Relaxed structures from a DFT study of an O vacancy near the interface of amorphous Al2O3 on amorphous In3GaZn2O8

They can include metastable forms and reference structures, such as a clean host or a free molecule. Learned potentials proposed many of the starting structures, and made any amorphous part.

A periodic cell (Al52Ga10In30O157Zn20), relaxed in r2SCAN:
269
Lattice="11 0 0 0 11 0 0 0 26.1985" pbc="T T T"
O 7.584 9.477 0.206
O 0.317 10.088 0.201
In 8.145 3.539 0.464
In 2.683 3.875 0.604
Zn 6.918 0.241 0.731
Zn 3.601 0.416 0.736
O 5.525 7.518 0.852
O 6.119 2.991 1.117
O 9.112 5.241 1.144
In 3.377 7.614 1.06
In 9.402 9.156 1.099
O 1.27 7.772 1.151
In 0.024 6.069 1.417
Zn 0.164 2.477 1.571
O 3.9 5.368 1.571
O 9.303 2.35 1.717
O 3.25 9.758 1.746
O 3.336 2.102 1.917
Zn 1.327 9.829 1.948
Ga 5.609 6.294 2.216
O 1.18 4.017 2.311
O 5.901 0.001 2.462
O 9.452 7.555 2.478
O 0.912 0.847 2.575
O 8.904 10.562 2.605
In 5.439 2.037 2.737
Zn 8.33 5.889 2.783
O 4.136 7.388 3.101
Zn 3.711 4.673 3.347
Ga 10.377 0.164 3.517
Ga 2.391 1.602 3.483
Zn 8.922 2.778 3.523
In 4.391 9.57 3.524
O 0.655 6.558 3.618
O 0.288 9.498 3.655
O 7.245 1.955 3.958
O 9.394 4.594 4.044
O 4.825 3.415 4.141
Zn 2.482 7.113 4.244
Ga 10.282 7.789 4.155
In 7.339 10.726 4.189
O 3.561 0.406 4.299
In 0.619 4.476 4.313
O 6.173 8.999 4.406
O 10.094 1.56 4.634
In 6.505 7.003 4.848
O 1.803 2.639 4.903
O 2.692 5.287 4.857
O 8.624 7.176 5.102
O 3.028 8.714 5.186
Zn 1.283 9.516 5.365
In 6.329 2.873 5.629
O 8.882 10.198 5.63
O 6.862 5.024 5.728
O 10.922 8.142 5.93
O 6.359 0.569 6.013
Zn 4.32 0.583 6.068
In 8.991 5 6.121
O 0.18 4.866 6.32
In 3.042 3.982 6.367
O 5.145 6.923 6.409
In 9.179 1.089 6.489
Zn 1.179 1.609 6.506
O 4.496 2.477 6.622
O 8.144 2.99 6.768
In 8.967 8.46 6.921
O 1.238 10.679 6.863
Zn 0.429 6.598 7.084
In 3.894 8.323 7.15
Zn 5.85 5.43 7.389
O 10.632 2.035 7.517
O 4.311 10.357 7.622
O 9.419 6.427 7.697
O 2.118 2.796 7.803
O 1.83 7.784 7.881
O 7.195 8.747 7.998
In 6.455 10.768 8
O 4.139 4.737 8.157
Ga 0.967 9.495 8.216
O 8.383 0.565 8.397
In 4.017 2.535 8.734
O 10.21 9.152 8.783
O 5.961 1.715 8.916
In 7.791 2.771 8.875
O 6.839 4.807 8.962
In 0.383 3.005 9.151
Zn 8.656 5.593 9.284
O 4.383 8.085 9.276
O 9.45 3.843 9.729
Zn 2.315 7.52 9.834
O 1.828 9.661 9.849
In 6.574 8.188 9.937
In 3.973 10.136 9.898
O 3.262 1.09 10.044
In 4.839 5.186 10.127
In 9.259 0.071 10.201
O 6.104 10.242 10.191
Ga 10.183 8.046 10.339
O 10.86 1.322 10.392
O 1.857 3.732 10.411
O 8.521 7.21 10.411
O 0.557 6.902 10.608
Zn 1.496 0.419 10.697
O 4.654 3.229 10.747
Zn 5.971 1.603 10.933
O 7.957 1.662 10.891
O 3.222 6.316 11.077
O 6.031 6.512 11.171
O 9.869 9.51 11.512
Ga 3.013 2.727 11.587
In 9.224 2.946 11.881
In 1.446 5.305 11.851
O 3.729 9.55 12.021
Zn 7.885 6.384 12.143
O 2.097 1.279 12.345
In 4.497 7.499 12.313
O 10.849 4.002 12.415
O 7.931 4.524 12.57
O 5.285 1.241 12.693
O 6.256 8.602 12.659
Zn 5.501 10.362 12.822
O 2.91 4.072 12.852
O 10 1.384 13.29
Ga 9.915 8.964 13.297
O 8.697 7.565 13.485
Ga 0.816 1.431 13.612
O 0.617 8.377 13.713
In 2.444 9.479 13.652
O 0.913 5.664 14.011
O 3.387 7.539 14.003
Al 10.954 4.226 14.143
Ga 5.877 2.063 14.203
O 5.671 3.907 14.232
Al 7.519 4.221 14.263
O 7.693 2.415 14.441
Zn 3.832 4.481 14.382
In 7.127 8.513 14.573
O 1.285 10.944 14.588
O 0.915 2.879 14.732
O 6.335 10.459 14.674
O 9.39 9.919 14.811
Al 0.738 7.093 14.936
O 9.421 4.511 14.974
In 9.124 1.075 15.209
O 7.262 5.715 15.323
O 3.045 9.391 15.722
O 10.191 7.257 15.84
O 5.23 1.579 15.923
O 4.027 5.771 15.896
Al 8.956 5.969 15.924
Al 3.62 7.637 15.851
O 5.598 7.686 15.92
O 1.899 6.892 16.215
Al 6.126 0.07 16.293
O 2.988 3.53 16.274
Al 9.746 8.96 16.306
Al 1.799 10.527 16.282
Al 5.753 5.854 16.369
Al 1.204 2.645 16.495
O 8.058 8.467 16.608
O 10.367 2.065 16.68
Al 2.344 5.195 16.684
O 7.815 0.395 16.782
O 2.04 1.151 16.877
O 0.256 9.729 16.94
Al 4.519 2.876 16.951
O 0.616 4.319 17.02
O 5.722 4.183 17.199
Al 9.763 3.582 17.403
O 5.464 9.848 17.378
O 8.87 5.16 17.494
Al 6.51 8.278 17.468
O 8.023 2.888 17.813
O 3.822 7.752 17.849
O 6.603 6.413 17.936
Al 7.25 4.464 18.094
O 2.552 10.266 18.21
Al 7.895 1.236 18.336
Al 4.048 9.409 18.322
O 4.18 2.05 18.45
O 2.514 5.305 18.435
Al 2.517 1.151 18.711
Al 0.796 9.634 18.681
O 1.397 2.585 18.805
Al 2.663 6.968 18.93
O 6.439 0.625 19.136
Al 1.085 4.382 19.098
O 1.284 8.008 19.147
O 10.169 3.505 19.193
O 6.79 8.56 19.218
O 10.112 9.105 19.272
O 9.297 0.9 19.368
O 0.008 5.762 19.46
O 0.748 0.214 19.578
Al 10.857 1.863 19.553
Al 7.176 6.829 19.669
O 7.479 4.758 19.848
Al 10.624 7.452 19.91
Al 5.052 1.578 19.962
Al 9.4 5.048 19.982
O 8.885 6.824 20.032
O 4.478 9.376 20.11
Al 6.338 10.012 20.257
Al 9.444 10.369 20.262
O 3.308 0.914 20.391
O 3.359 6.797 20.533
O 5.856 6.404 20.796
O 1.823 4.322 20.898
O 5.882 2.858 20.971
O 7.929 10.211 21.05
Al 4.766 7.783 21.24
O 5.525 0.376 21.34
O 0.399 1.922 21.285
Al 6.111 4.67 21.299
Al 0.915 0.2 21.501
O 2.049 9.82 21.543
Al 3.758 10.515 21.451
O 0.1 7.45 21.629
O 9.805 4.652 21.66
Al 2.903 5.522 21.655
O 10.364 10.405 21.749
O 6.113 8.775 21.914
Al 1.349 3.109 22.091
O 4.344 4.639 22.245
Al 6.491 1.654 22.308
Al 1.66 8.166 22.387
Al 0.065 5.772 22.543
O 3.598 8.21 22.582
Al 7.476 9.561 22.629
O 8.126 2.325 22.711
O 7.15 4.96 22.765
O 1.835 6.325 22.813
O 2.755 2.433 22.981
Al 8.748 4.138 23.007
O 0.656 4.08 23.343
O 3.943 10.883 23.262
O 1.028 0.464 23.399
Al 10.325 9.938 23.422
O 6.955 0.057 23.49
Al 4.136 3.401 23.502
O 8.866 8.845 23.487
O 5.5 2.288 23.654
O 9.774 5.881 23.8
Al 2.659 0.88 23.855
O 0.667 8.823 23.856
Al 4.106 7.891 24.214
Al 8.626 1.592 24.278
Al 6.478 5.644 24.315
O 4.95 6.412 24.345
Al 5.378 10.812 24.315
O 9.832 0.304 24.521
Al 9.146 7.339 24.472
O 9.371 3.348 24.591
O 5.363 9.089 24.774
Al 0.075 3.829 24.961
O 7.483 7.007 24.967
Al 0.528 0.596 25.293
O 4.003 3.39 25.284
O 6.698 4.214 25.252
O 2.74 8.099 25.313
O 2.34 0.574 25.522
Al 5.761 2.622 25.548
O 7.538 1.67 25.648
Al 0.939 8.44 25.612
O 5.182 0.744 25.815
O 0.481 2.31 25.824
O 10.199 7.765 25.826
Al 6.515 8.235 25.814
O 0.966 4.952 26.015

A periodic cell (Al52Ga10In30O157Zn20, charge +1, net moment 1 μB), relaxed in r2SCAN:
269
Lattice="11 0 0 0 11 0 0 0 26.1985" pbc="T T T"
Ga 5.094 5.125 0.111
O 0.344 10.072 0.189
O 7.475 9.377 0.315
In 8.095 3.631 0.452
In 2.35 3.665 0.659
O 5.529 6.962 0.674
Zn 6.949 0.2 0.805
Zn 3.615 0.334 0.804
O 5.896 3.256 0.998
In 9.377 9.128 1.101
O 8.989 5.311 1.181
In 3.405 7.479 1.151
O 1.25 7.75 1.187
O 3.629 5.226 1.297
In 10.973 6.057 1.457
O 9.077 2.323 1.689
Zn 10.939 2.359 1.655
O 3.255 9.671 1.761
O 3.256 2.054 1.911
Zn 1.306 9.745 1.968
O 0.895 3.964 2.277
O 5.814 0.165 2.389
O 9.472 7.575 2.489
O 0.828 0.794 2.573
O 8.854 10.575 2.555
In 5.36 2.195 2.694
Zn 8.422 5.906 2.937
O 3.952 7.25 3.161
Zn 4.136 5.251 3.314
Ga 2.312 1.549 3.482
Zn 8.865 2.799 3.537
Ga 10.295 0.085 3.59
In 4.271 9.485 3.601
O 0.58 6.532 3.654
O 0.277 9.476 3.684
O 7.159 2.002 3.906
O 4.926 3.698 4.018
O 9.413 4.563 4.091
In 7.257 10.781 4.15
Ga 10.266 7.802 4.196
O 6.147 9.011 4.248
O 3.498 0.374 4.301
In 0.649 4.448 4.327
Zn 2.333 7.117 4.343
O 10.043 1.576 4.585
In 6.497 7.001 4.716
O 2.696 5.27 4.772
O 1.783 2.614 4.886
O 8.632 7.211 5.104
O 2.985 8.71 5.24
Zn 1.26 9.554 5.407
O 8.899 10.227 5.529
In 6.323 2.966 5.584
O 6.901 5.066 5.734
Zn 4.326 0.596 6.047
O 6.352 0.561 5.984
O 10.923 8.168 5.971
In 9.02 5 6.158
In 3.057 4.028 6.31
O 0.209 4.888 6.339
O 5.207 7.005 6.362
In 9.179 1.106 6.469
Zn 1.2 1.63 6.521
O 4.497 2.51 6.522
O 8.132 2.995 6.74
In 8.955 8.486 6.92
O 1.211 10.711 6.897
Zn 0.434 6.615 7.118
In 3.917 8.325 7.181
Zn 5.879 5.511 7.368
O 10.628 2.096 7.472
O 4.31 10.376 7.613
O 9.427 6.454 7.706
O 2.143 2.842 7.767
O 1.844 7.801 7.903
O 7.217 8.788 8.033
In 6.45 10.791 7.99
O 4.168 4.771 8.105
Ga 0.969 9.504 8.235
O 8.391 0.577 8.365
In 4.032 2.568 8.683
O 10.208 9.178 8.797
O 5.962 1.743 8.867
In 7.796 2.795 8.851
O 6.847 4.834 8.939
In 0.388 3.043 9.117
Zn 8.651 5.621 9.287
O 4.412 8.112 9.294
O 9.453 3.867 9.71
Zn 2.316 7.543 9.854
O 1.834 9.68 9.863
In 3.97 10.168 9.898
O 3.257 1.126 10.006
In 6.592 8.236 9.989
In 4.852 5.206 10.094
In 9.269 0.079 10.172
O 6.098 10.299 10.197
Ga 10.185 8.062 10.348
O 10.854 1.354 10.36
O 1.855 3.754 10.39
O 8.524 7.228 10.425
O 0.56 6.92 10.622
Zn 1.49 0.453 10.672
O 4.663 3.246 10.706
Zn 5.976 1.61 10.9
O 7.963 1.677 10.856
O 3.232 6.324 11.065
O 6.044 6.508 11.172
Ga 3.023 2.739 11.546
O 9.873 9.528 11.516
In 9.245 2.948 11.849
In 1.454 5.312 11.845
O 3.742 9.556 12.019
Zn 7.897 6.37 12.141
O 2.107 1.293 12.319
In 4.51 7.502 12.299
O 10.851 4.018 12.412
O 7.963 4.518 12.591
O 6.282 8.617 12.615
O 5.302 1.255 12.674
O 2.923 4.074 12.828
Zn 5.516 10.375 12.795
O 10.011 1.392 13.275
Ga 9.927 8.961 13.29
O 8.708 7.558 13.488
Ga 0.829 1.435 13.587
In 2.454 9.474 13.641
O 0.626 8.375 13.725
O 0.93 5.657 14.023
O 3.408 7.539 13.996
Al 10.963 4.224 14.139
Ga 5.884 2.064 14.191
O 5.686 3.909 14.24
Al 7.534 4.207 14.274
Zn 3.849 4.492 14.35
O 7.698 2.405 14.456
In 7.135 8.51 14.551
O 1.3 10.95 14.572
O 0.932 2.878 14.716
O 6.333 10.443 14.661
O 9.398 9.916 14.806
Al 0.752 7.088 14.944
O 9.451 4.487 15.027
In 9.137 1.066 15.192
O 7.286 5.694 15.346
O 3.049 9.384 15.723
Al 3.634 7.634 15.84
O 5.239 1.568 15.913
O 4.039 5.762 15.886
Al 8.974 5.964 15.947
O 10.207 7.25 15.853
O 5.613 7.679 15.911
O 1.916 6.883 16.224
Al 6.135 0.059 16.276
O 2.999 3.514 16.272
Al 9.752 8.955 16.296
Al 1.801 10.523 16.261
Al 5.762 5.847 16.363
Al 1.223 2.631 16.467
O 8.069 8.458 16.604
O 10.389 2.043 16.667
Al 2.371 5.182 16.677
O 7.822 0.378 16.777
O 2.052 1.139 16.878
Al 4.53 2.861 16.94
O 0.265 9.726 16.934
O 0.64 4.294 17.037
O 5.724 4.175 17.202
Al 9.78 3.565 17.37
O 5.481 9.847 17.385
O 8.892 5.154 17.528
Al 6.523 8.274 17.46
O 8.038 2.872 17.793
O 6.611 6.411 17.936
O 3.845 7.746 17.85
Al 7.261 4.444 18.071
O 2.571 10.259 18.228
Al 7.916 1.22 18.325
Al 4.065 9.401 18.324
O 4.199 2.027 18.444
O 2.537 5.29 18.435
Al 2.535 1.138 18.701
Al 0.804 9.619 18.667
O 1.418 2.56 18.833
Al 2.672 6.96 18.911
Al 1.093 4.36 19.066
O 1.293 7.998 19.139
O 6.464 0.614 19.157
O 10.182 3.481 19.174
O 6.807 8.558 19.224
O 10.121 9.092 19.28
O 9.309 0.887 19.376
O 0.029 5.747 19.448
O 0.759 0.188 19.583
Al 10.874 1.847 19.555
Al 7.189 6.826 19.654
O 7.467 4.729 19.829
Al 9.415 5.031 19.925
Al 10.638 7.436 19.899
Al 5.063 1.558 19.952
O 8.896 6.799 20.023
O 4.509 9.366 20.133
Al 6.366 10.016 20.248
Al 9.46 10.356 20.275
O 3.32 0.906 20.405
O 3.368 6.807 20.523
O 5.881 6.4 20.81
O 1.82 4.3 20.904
O 5.879 2.83 20.974
O 7.939 10.208 21.072
Al 6.122 4.635 21.215
Al 4.782 7.779 21.248
O 0.426 1.884 21.302
O 5.534 0.36 21.364
Al 0.946 0.163 21.463
Al 3.783 10.514 21.456
O 9.813 4.622 21.614
Al 2.899 5.516 21.616
O 0.12 7.425 21.62
O 2.089 9.794 21.577
O 10.394 10.396 21.756
O 6.13 8.743 21.99
Al 1.349 3.093 22.101
O 4.349 4.642 22.204
Al 6.464 1.64 22.321
Al 1.668 8.126 22.405
Al 0.061 5.749 22.512
O 3.621 8.117 22.631
O 8.117 2.276 22.724
O 7.179 4.887 22.689
Al 7.51 9.559 22.652
O 1.835 6.27 22.812
Al 8.78 4.072 22.939
O 2.746 2.432 23.052
O 0.583 4.028 23.341
O 3.948 10.849 23.288
O 1.014 0.395 23.459
Al 4.122 3.453 23.493
O 8.936 8.911 23.494
Al 10.417 10 23.453
O 6.93 0.027 23.559
O 5.501 2.36 23.666
O 9.759 5.884 23.761
Al 2.654 0.843 23.878
O 0.694 8.776 23.876
Al 6.557 5.745 24.085
Al 8.572 1.571 24.315
Al 4.064 7.778 24.271
O 4.9 6.228 24.404
Al 9.189 7.382 24.416
Al 5.357 10.662 24.357
O 9.823 0.347 24.584
O 9.279 3.366 24.617
O 7.471 7.09 24.786
O 5.301 8.965 24.879
Al 10.988 3.858 24.96
O 4.036 3.594 25.311
O 6.596 4.461 25.29
Al 0.539 0.613 25.361
O 2.734 7.973 25.379
Al 5.706 2.475 25.507
O 2.36 0.673 25.571
Al 0.943 8.385 25.646
O 7.44 1.745 25.672
O 5.141 0.709 25.787
O 10.173 7.762 25.827
O 0.46 2.354 25.882
Al 6.478 8.084 25.902
O 0.84 4.985 25.997

A periodic cell (Al52Ga10In30O157Zn20, charge +1, net moment 1 μB), relaxed in r2SCAN:
269
Lattice="11 0 0 0 11 0 0 0 26.1985" pbc="T T T"
Ga 5.221 5.091 0.175
O 0.333 10.065 0.182
O 7.509 9.367 0.259
In 8.131 3.596 0.444
In 2.383 3.726 0.672
Zn 3.617 0.338 0.813
Zn 7.009 0.168 0.853
O 6.085 6.781 0.855
O 5.92 3.282 0.982
O 8.898 5.346 1.141
In 9.421 9.186 1.052
O 3.701 5.317 1.247
In 3.208 7.468 1.213
O 1.112 7.725 1.201
In 10.869 5.978 1.557
O 9.132 2.396 1.746
Zn 10.992 2.37 1.669
O 3.2 9.67 1.762
O 3.252 2.074 1.899
Zn 1.265 9.78 1.989
Zn 7.688 6.529 2.066
O 0.929 3.99 2.291
O 5.79 0.152 2.368
O 9.303 7.615 2.437
O 8.796 10.627 2.479
O 0.828 0.776 2.571
In 5.381 2.175 2.661
O 3.936 7.292 3.127
Zn 4.196 5.28 3.315
Ga 10.241 0.078 3.55
Ga 2.309 1.564 3.478
Zn 8.89 2.848 3.601
O 0.158 9.438 3.644
In 4.228 9.505 3.608
O 0.51 6.523 3.657
O 7.183 1.992 3.899
O 5.032 3.724 3.903
Ga 10.127 7.72 4.164
O 6.108 9.037 4.244
In 7.219 10.804 4.176
O 3.506 0.403 4.291
O 9.624 4.436 4.343
In 0.717 4.441 4.401
Zn 2.31 7.081 4.375
O 10.048 1.527 4.582
O 2.787 5.25 4.686
In 6.462 7.016 4.696
O 1.771 2.599 4.883
O 8.546 7.223 5.15
O 2.899 8.73 5.211
Zn 1.142 9.523 5.385
In 6.247 2.975 5.548
O 8.827 10.244 5.549
O 6.789 5.087 5.704
O 10.862 8.114 5.934
O 6.269 0.598 5.98
Zn 4.255 0.693 6.066
In 8.858 5.019 6.138
O 5.149 7.044 6.343
In 9.181 1.14 6.462
Zn 1.151 1.638 6.496
O 4.412 2.627 6.494
In 2.857 4.163 6.477
O 0.83 4.914 6.523
O 8.036 3.001 6.725
In 8.945 8.49 6.905
O 1.022 10.723 6.855
Zn 0.469 6.645 7.128
In 3.882 8.384 7.16
O 10.572 2.325 7.346
Zn 5.784 5.529 7.348
O 9.473 6.34 7.649
O 4.265 10.427 7.615
O 2.143 2.663 7.843
O 1.845 7.888 7.902
O 7.205 8.788 8.003
In 6.444 10.802 7.961
O 4.101 4.81 8.158
Ga 0.943 9.554 8.247
O 8.397 0.593 8.352
In 4.046 2.565 8.675
In 7.776 2.809 8.834
O 10.188 9.15 8.784
O 5.96 1.742 8.859
O 6.819 4.866 8.9
In 0.383 3.061 9.084
Zn 8.642 5.611 9.27
O 4.405 8.136 9.279
O 9.426 3.862 9.725
Zn 2.317 7.57 9.843
In 6.581 8.232 9.948
O 1.827 9.724 9.861
In 3.978 10.179 9.906
O 3.319 1.144 10.078
In 4.842 5.225 10.11
In 9.237 0.088 10.182
O 6.117 10.295 10.173
O 10.856 1.331 10.26
Ga 10.18 8.065 10.347
O 1.845 3.766 10.386
O 8.522 7.221 10.392
O 0.564 6.936 10.614
Zn 1.503 0.495 10.66
O 4.679 3.266 10.706
Zn 5.96 1.622 10.901
O 7.949 1.683 10.861
O 3.226 6.354 11.068
O 6.044 6.532 11.168
Ga 3.028 2.746 11.533
O 9.858 9.531 11.511
In 9.223 2.975 11.84
In 1.453 5.319 11.832
O 3.745 9.568 12.025
Zn 7.89 6.39 12.129
O 2.088 1.316 12.319
In 4.509 7.519 12.303
O 10.843 4.025 12.404
O 7.951 4.539 12.595
O 6.277 8.625 12.637
O 5.306 1.261 12.686
O 2.932 4.087 12.815
Zn 5.52 10.384 12.811
O 10.002 1.397 13.26
Ga 9.927 8.967 13.287
O 8.71 7.564 13.482
Ga 0.817 1.444 13.585
In 2.454 9.485 13.643
O 0.628 8.387 13.726
O 0.931 5.666 14.012
O 3.406 7.546 14.002
Al 10.96 4.236 14.128
Ga 5.886 2.074 14.2
O 5.687 3.918 14.255
Al 7.535 4.22 14.279
Zn 3.849 4.504 14.341
O 7.7 2.418 14.461
In 7.139 8.512 14.558
O 1.302 10.963 14.576
O 0.931 2.891 14.709
O 6.342 10.449 14.674
O 9.402 9.921 14.806
Al 0.759 7.093 14.94
O 9.455 4.497 15.024
In 9.136 1.07 15.185
O 7.29 5.702 15.357
O 3.051 9.389 15.728
Al 3.635 7.637 15.842
O 5.246 1.572 15.923
O 4.043 5.765 15.89
O 10.214 7.255 15.851
O 5.615 7.683 15.923
Al 8.981 5.97 15.951
O 1.919 6.883 16.226
Al 6.141 0.063 16.287
O 3.002 3.516 16.274
Al 9.759 8.96 16.294
Al 1.804 10.53 16.262
Al 5.764 5.85 16.369
Al 1.228 2.635 16.454
O 8.077 8.459 16.608
O 10.394 2.047 16.657
Al 2.379 5.186 16.683
O 7.831 0.38 16.783
O 2.048 1.144 16.888
Al 4.533 2.865 16.945
O 0.272 9.727 16.936
O 0.651 4.291 17.05
O 5.727 4.179 17.212
Al 9.79 3.565 17.373
O 5.49 9.85 17.4
O 8.904 5.156 17.531
Al 6.532 8.276 17.465
O 8.046 2.876 17.793
O 6.621 6.412 17.944
O 3.851 7.743 17.864
Al 7.27 4.448 18.07
O 2.582 10.259 18.232
Al 7.929 1.224 18.326
Al 4.072 9.398 18.334
O 4.2 2.028 18.45
O 2.551 5.29 18.444
Al 2.536 1.135 18.707
Al 0.814 9.613 18.665
O 1.431 2.561 18.86
Al 2.685 6.957 18.931
Al 1.11 4.356 19.072
O 1.303 7.993 19.146
O 6.473 0.625 19.161
O 10.188 3.474 19.175
O 6.822 8.56 19.23
O 10.13 9.084 19.281
O 9.323 0.882 19.376
O 0.043 5.738 19.46
O 0.777 0.183 19.581
Al 10.885 1.845 19.566
Al 7.2 6.827 19.659
O 7.477 4.722 19.831
Al 9.427 5.02 19.931
Al 10.65 7.429 19.905
Al 5.065 1.564 19.955
O 8.907 6.789 20.034
O 4.524 9.361 20.147
Al 6.377 10.025 20.239
Al 9.47 10.35 20.273
O 3.326 0.901 20.415
O 3.368 6.81 20.553
O 5.886 6.396 20.811
O 1.849 4.3 20.929
O 5.861 2.84 20.986
O 7.946 10.211 21.07
Al 6.147 4.635 21.212
O 0.443 1.873 21.309
Al 4.793 7.775 21.272
O 5.546 0.363 21.367
Al 0.975 0.151 21.455
Al 3.808 10.517 21.465
O 9.833 4.593 21.613
O 0.139 7.407 21.624
O 2.121 9.774 21.589
Al 2.914 5.519 21.657
O 10.421 10.388 21.74
O 6.134 8.738 22.016
Al 1.37 3.078 22.109
Al 6.464 1.639 22.329
O 4.37 4.683 22.297
Al 1.681 8.109 22.415
Al 0.079 5.723 22.509
Al 7.522 9.558 22.648
O 8.113 2.27 22.733
O 7.192 4.889 22.676
O 3.645 8.062 22.686
O 1.837 6.262 22.844
Al 8.796 4.08 22.954
O 2.766 2.401 23.051
O 3.974 10.812 23.305
O 0.611 4.015 23.354
O 8.966 8.916 23.447
Al 10.442 10.002 23.439
O 1.03 0.377 23.451
Al 4.124 3.429 23.523
O 6.932 0 23.581
O 5.504 2.34 23.672
O 9.76 5.857 23.739
Al 2.673 0.811 23.884
O 0.71 8.767 23.876
Al 6.549 5.721 24.079
Al 8.581 1.558 24.317
Al 9.197 7.379 24.346
Al 4.043 7.767 24.342
Al 5.372 10.632 24.4
O 9.838 0.338 24.575
O 9.301 3.345 24.617
O 4.944 6.268 24.629
O 7.472 7.107 24.66
Al 0.009 3.839 24.972
O 5.27 8.938 24.985
O 6.633 4.403 25.235
O 4.043 3.564 25.33
Al 0.55 0.608 25.356
O 2.695 7.941 25.433
Al 5.724 2.458 25.503
O 2.364 0.628 25.569
Al 0.883 8.354 25.647
O 7.465 1.718 25.695
O 5.148 0.708 25.799
O 10.126 7.778 25.776
O 0.474 2.338 25.885
Al 6.545 8.042 25.871
O 0.804 4.988 26.031
